Relaxed structures: I4/mcm KN3(112) on Fd-3m Si(100)

2 cells of KN3(112) on 6 of Si(100), with [11-1] along [001]; the film is strained by −1.3% and −4.9% in the plane and +3.3% along its normal. The learned potential PET-MAD placed the film on the substrate, for up to three pairs of terminations. DFT then relaxed up to 6 Å on each side of the interface, with the rest of the substrate held and the rest of the film rigid, and the same atoms of each slab alone.

The interface (12 H, 28 K, 84 N and 102 Si atoms), relaxed in r2SCAN+rVV10:
226
Lattice="3.8403 3.8403 0 -11.5209 11.5209 0 0 0 57.6" pbc="T T F"
H -1.918 5.5 7.18
H 1.923 5.5 7.18
H -5.758 9.34 7.18
H -1.918 9.34 7.18
H -9.598 13.18 7.18
H -5.758 13.18 7.18
H -1.926 3.691 8.33
H 1.915 3.691 8.33
H -5.766 7.531 8.33
H -1.926 7.531 8.33
H -9.606 11.371 8.33
H -5.766 11.371 8.33
Si -1.921 2.223 8.554
Si 1.92 2.223 8.554
Si -5.761 6.063 8.554
Si -1.921 6.063 8.554
Si -9.601 9.904 8.554
Si -5.761 9.904 8.554
Si -0.001 1.895 9.845
Si -3.842 5.736 9.845
Si -0.001 5.736 9.845
Si -7.682 9.576 9.845
Si -3.842 9.576 9.845
Si -7.682 13.416 9.845
Si 0 3.818 11.201
Si -3.84 7.658 11.201
Si 0 7.658 11.201
Si -7.68 11.498 11.201
Si -3.84 11.498 11.201
Si -7.68 15.339 11.201
Si -1.92 3.842 12.557
Si 1.92 3.842 12.557
Si -5.761 7.683 12.557
Si -1.92 7.683 12.557
Si -9.601 11.523 12.557
Si -5.761 11.523 12.557
Si -1.92 1.92 13.912
Si 1.92 1.92 13.912
Si -5.76 5.76 13.912
Si -1.92 5.76 13.912
Si -9.601 9.601 13.912
Si -5.76 9.601 13.912
Si 0 1.92 15.27
Si -3.84 5.76 15.27
Si 0 5.76 15.27
Si -7.681 9.601 15.27
Si -3.84 9.601 15.27
Si -7.681 13.441 15.27
Si 0 0 16.627
Si -3.84 3.84 16.627
Si 0 3.84 16.627
Si -7.681 7.681 16.627
Si -3.84 7.681 16.627
Si -7.681 11.521 16.627
Si -1.92 3.84 17.985
Si 1.92 3.84 17.985
Si -5.76 7.681 17.985
Si -1.92 7.681 17.985
Si -9.601 11.521 17.985
Si -5.76 11.521 17.985
Si -1.92 1.92 19.343
Si 1.92 1.92 19.343
Si -5.76 5.76 19.343
Si -1.92 5.76 19.343
Si -9.601 9.601 19.343
Si -5.76 9.601 19.343
Si 0 1.92 20.701
Si -3.84 5.76 20.701
Si 0 5.76 20.701
Si -7.681 9.601 20.701
Si -3.84 9.601 20.701
Si -7.681 13.441 20.701
Si 0 0 22.058
Si -3.84 3.84 22.058
Si 0 3.84 22.058
Si -7.681 7.681 22.058
Si -3.84 7.681 22.058
Si -7.681 11.521 22.058
Si -1.92 3.84 23.416
Si 1.92 3.84 23.416
Si -5.76 7.681 23.416
Si -1.92 7.681 23.416
Si -9.601 11.521 23.416
Si -5.76 11.521 23.416
Si -1.92 1.92 24.774
Si 1.92 1.92 24.774
Si -5.76 5.76 24.774
Si -1.92 5.76 24.774
Si -9.601 9.601 24.774
Si -5.76 9.601 24.774
Si -0.001 5.752 26.074
Si -3.847 9.602 26.083
Si -7.682 13.429 26.071
Si -0.002 1.912 26.185
Si -3.836 5.764 26.189
Si -7.68 9.59 26.201
Si 0.007 3.91 27.492
Si 0.026 7.595 27.481
Si -3.846 7.764 27.505
Si -3.845 11.427 27.524
Si -7.671 11.599 27.5
Si -7.682 15.268 27.483
Si -1.903 7.617 28.839
Si 1.913 3.753 28.863
Si -1.913 3.892 28.877
Si -5.77 7.72 28.91
Si -5.781 11.443 28.904
Si -9.614 11.576 28.852
Si -1.103 1.886 29.908
Si -4.881 5.728 29.927
Si -8.824 9.61 29.938
Si 1.303 1.899 30.233
Si -2.48 5.775 30.215
Si -6.424 9.579 30.242
N 2.005 5.645 31.738
N -9.454 9.693 31.72
N -5.358 5.571 31.792
K -4.137 8.301 32.295
N -9.984 10.476 32.441
N -4.651 4.988 32.562
N -1.314 2.281 32.693
N -4.048 10.899 32.883
K -0.819 5.589 32.977
K -6.706 11.199 33.004
K 2.156 2.85 33.141
N -10.496 11.164 33.225
N -3.973 4.444 33.322
N -7.214 7.82 33.446
N -0.831 2.723 33.659
N -6.521 8.597 34.018
N -2.598 6.817 34.907
N -8.311 12.528 35.034
N -2 7.406 35.728
K 0.509 1.114 35.787
N 1.746 3.691 35.822
K -2.526 4.08 35.808
N 0.897 4.504 35.799
N 0.049 5.319 35.771
K -5.26 6.924 35.808
N -5.674 11.138 35.837
N -7.714 13.164 35.822
K -8.171 9.794 35.909
N -4.844 10.3 35.899
N -4.019 9.474 35.964
N -1.392 7.988 36.55
N -7.119 13.8 36.608
N -1.137 2.304 37.784
N -6.897 8.064 37.784
K -0.172 6.307 38.537
N -4.087 6.884 38.524
K -5.932 12.068 38.537
N -9.847 12.645 38.524
N -0.608 2.995 38.58
K 2.795 3.529 38.624
N -2.886 4.879 38.627
N -3.486 5.882 38.575
N -6.369 8.756 38.58
K -2.965 9.289 38.624
N -8.647 10.64 38.627
N -9.247 11.642 38.575
N -0.08 3.688 39.375
N -5.841 9.448 39.375
N -1.689 7.511 40.562
N -7.45 13.272 40.562
K 1.196 1.914 41.315
N 1.121 6.331 41.302
K -4.565 7.675 41.315
N -4.64 12.092 41.302
N 2.322 4.327 41.405
K -1.598 4.896 41.401
N 1.721 5.329 41.353
N -1.161 8.203 41.358
N -3.439 10.087 41.405
K -7.358 10.657 41.401
N -4.039 11.09 41.353
N -6.921 13.964 41.358
N -4.473 5.056 42.153
N -10.233 10.816 42.153
N -0.322 3.119 43.34
N -6.082 8.879 43.34
K -3.197 3.282 44.093
N 0.207 3.81 44.136
N -2.672 6.697 44.131
N -3.272 7.699 44.08
K -8.958 9.042 44.093
N -5.554 9.571 44.136
N -8.432 12.457 44.131
N -9.033 13.459 44.08
K -0.23 0.503 44.179
N -2.071 5.694 44.183
K -5.991 6.264 44.179
N -7.832 11.454 44.183
N 0.735 4.503 44.93
N -5.026 10.263 44.93
N -0.985 8.363 46.166
N -6.745 14.123 46.166
N -0.501 1.453 46.9
N -1.348 2.269 46.922
K 2.018 2.769 46.899
N -2.195 3.08 46.939
K -0.895 5.616 46.939
N -6.262 7.214 46.9
N -7.108 8.03 46.922
K -3.743 8.53 46.899
N -7.955 8.84 46.939
K -6.656 11.376 46.939
N -4.229 5.122 46.977
N -9.989 10.883 46.977
N -3.633 5.728 47.789
N -9.394 11.489 47.789
N 0.314 3.933 48.941
N -5.446 9.694 48.941
N 0.995 4.597 49.641
N -1.91 7.461 49.614
N -2.728 8.304 49.575
N -4.766 10.358 49.641
N -7.671 13.221 49.614
N -8.488 14.065 49.575
K 0.446 1.257 49.652
K -2.371 4.036 49.683
N -1.097 6.614 49.66
K -5.314 7.018 49.652
K -8.132 9.796 49.683
N -6.857 12.374 49.66
N 1.665 5.252 50.333
N -4.096 11.013 50.333

The strained slab of I4/mcm KN3(112) alone (28 K and 84 N atoms), relaxed in r2SCAN+rVV10:
112
Lattice="3.8403 3.8403 0 -11.5209 11.5209 0 0 0 32" pbc="T T F"
N 1.64 5.284 7.036
N -4.121 11.044 7.037
N -1.529 2.101 7.729
K 1.856 2.661 7.671
K -0.984 5.46 7.706
N -5.198 5.849 7.703
N -7.29 7.861 7.729
K -3.905 8.421 7.672
K -6.745 11.22 7.706
N -10.957 11.611 7.702
N -3.567 4.156 7.8
N -4.383 5.001 7.752
N -9.328 9.915 7.801
N -10.144 10.762 7.752
N -0.849 2.769 8.429
N -6.61 8.529 8.429
N -2.644 6.743 9.59
N -8.404 12.503 9.59
K 0.38 1.099 10.417
N 1.676 3.639 10.42
N 0.826 4.448 10.445
K -5.38 6.859 10.417
N -2.049 7.356 10.398
N -4.084 9.4 10.42
N -4.935 10.208 10.446
N -7.81 13.116 10.398
K -2.539 3.946 10.461
N -0.026 5.259 10.471
K -8.3 9.706 10.462
N -5.787 11.019 10.472
N -1.455 7.963 11.207
N -7.216 13.723 11.207
N -1.25 2.22 12.424
N -7.01 7.98 12.424
N -0.721 2.912 13.22
N -3.599 5.798 13.215
K -0.285 6.223 13.177
N -4.2 6.8 13.164
N -6.482 8.672 13.22
N -9.36 11.558 13.215
K -6.045 11.984 13.177
N -9.96 12.561 13.164
K 2.682 3.445 13.263
N -2.999 4.795 13.267
K -3.078 9.205 13.263
N -8.76 10.556 13.267
N -0.193 3.604 14.014
N -5.954 9.365 14.014
N -1.802 7.428 15.202
N -7.563 13.188 15.202
N 1.008 6.247 15.942
N -4.753 12.008 15.942
K 1.083 1.83 15.955
N 2.208 4.243 16.045
K -1.711 4.812 16.041
N 1.608 5.245 15.993
K -4.678 7.591 15.955
N -1.274 8.119 15.997
N -3.552 10.003 16.045
K -7.471 10.573 16.041
N -4.152 11.006 15.993
N -7.034 13.88 15.997
N -4.586 4.972 16.792
N -10.347 10.732 16.792
N -0.435 3.035 17.98
N -6.195 8.795 17.98
K 0.53 7.038 18.733
N -3.385 7.615 18.72
K -5.231 12.798 18.733
N -9.146 13.375 18.72
K -0.343 0.419 18.819
N 0.094 3.726 18.775
N -2.184 5.61 18.823
K -6.104 6.18 18.819
N -2.785 6.613 18.771
N -5.667 9.487 18.775
N -7.945 11.37 18.823
N -8.545 12.373 18.771
N 0.622 4.419 19.57
N -5.139 10.179 19.57
N -1.098 8.279 20.805
N -6.859 14.04 20.805
N -0.615 1.369 21.54
K 1.905 2.685 21.539
N -6.375 7.13 21.54
K -3.856 8.446 21.539
N -1.461 2.185 21.562
N -2.308 2.996 21.579
N -4.342 5.039 21.616
K -1.008 5.532 21.578
N -7.221 7.946 21.562
N -8.068 8.756 21.579
N -10.102 10.799 21.616
K -6.769 11.293 21.578
N -3.746 5.644 22.429
N -9.507 11.405 22.429
N 0.201 3.849 23.581
N -5.559 9.61 23.581
N -2.841 8.22 24.215
N -8.601 13.981 24.215
K 0.333 1.173 24.292
K -2.485 3.952 24.323
N 0.882 4.513 24.28
N -1.21 6.53 24.3
K -5.427 6.934 24.292
N -2.023 7.377 24.254
K -8.245 9.713 24.323
N -4.879 10.274 24.28
N -6.97 12.29 24.3
N -7.784 13.137 24.254
N 1.552 5.168 24.973
N -4.209 10.929 24.973
